Relaxed surfaces of LuZr5Ge4 (P4/m)

Miller indices refer to the conventional cell with roughly a = 7.3 Å, c = 3.8 Å. A slab's termination, or an adsorbate's site, needn't be the most stable one. Unless it was free, the lattice is the bulk crystal's, which may come from another functional.

A (001) slab (8 Ge, 2 Lu and 10 Zr atoms, net moment 5.8 μB), relaxed in r2SCAN with the first 10 atoms held:
20
Lattice="7.2653 0 0 0 7.2653 0 0 0 20.8903" pbc="T T F"
Zr 4.824 1.267 9.503
Zr 1.267 2.441 9.503
Zr 5.999 4.824 9.503
Zr 2.441 5.999 9.503
Lu 0 0 11.387
Ge 2.698 0.943 11.387
Ge 6.322 2.698 11.387
Zr 3.633 3.633 11.387
Ge 0.943 4.567 11.387
Ge 4.567 6.322 11.387
Lu 0 0 7.379
Ge 2.762 0.91 7.625
Ge 6.356 2.762 7.625
Ge 0.91 4.504 7.625
Ge 4.504 6.356 7.625
Zr 3.633 3.633 7.696
Zr 4.763 1.302 13.177
Zr 1.302 2.502 13.177
Zr 5.963 4.763 13.177
Zr 2.502 5.963 13.177

A (001) slab (8 Ge, 2 Lu and 10 Zr atoms, net moment 5.8 μB), relaxed in r2SCAN with the first 10 atoms held:
20
Lattice="7.2653 0 0 0 7.2653 0 0 0 20.8903" pbc="T T F"
Lu 0 0 6.129
Ge 2.762 0.91 6.375
Ge 6.356 2.762 6.375
Zr 3.633 3.633 6.446
Ge 0.91 4.504 6.375
Ge 4.504 6.356 6.375
Zr 4.824 1.267 8.253
Zr 1.267 2.441 8.253
Zr 5.999 4.824 8.253
Zr 2.441 5.999 8.253
Zr 3.633 3.633 10.05
Ge 2.671 0.934 10.135
Ge 6.331 2.671 10.135
Ge 0.934 4.594 10.135
Ge 4.594 6.331 10.135
Lu 0 0 10.269
Zr 4.711 1.35 11.931
Zr 1.35 2.554 11.931
Zr 5.915 4.711 11.931
Zr 2.554 5.915 11.931

A (001) slab with CO added as an adsorbate (1 C, 8 Ge, 2 Lu, 1 O and 10 Zr atoms, net moment 0.2 μB), relaxed in r2SCAN with the first 10 atoms held:
22
Lattice="7.2653 0 0 0 7.2653 0 0 0 20.8903" pbc="T T F"
Lu 0 0 6.129
Ge 2.762 0.91 6.375
Ge 6.356 2.762 6.375
Zr 3.633 3.633 6.446
Ge 0.91 4.504 6.375
Ge 4.504 6.356 6.375
Zr 4.824 1.267 8.253
Zr 1.267 2.441 8.253
Zr 5.999 4.824 8.253
Zr 2.441 5.999 8.253
Zr 3.648 3.626 9.945
Ge 2.655 0.913 10.133
Ge 6.351 2.652 10.149
Ge 0.917 4.62 10.125
Ge 4.602 6.333 10.144
Lu 0.011 0.005 10.363
Zr 1.567 2.679 11.932
Zr 4.59 1.542 12.007
Zr 5.726 4.595 12.036
Zr 2.649 5.683 11.982
C 3.581 3.64 12.461
O 4.787 3.22 13.275
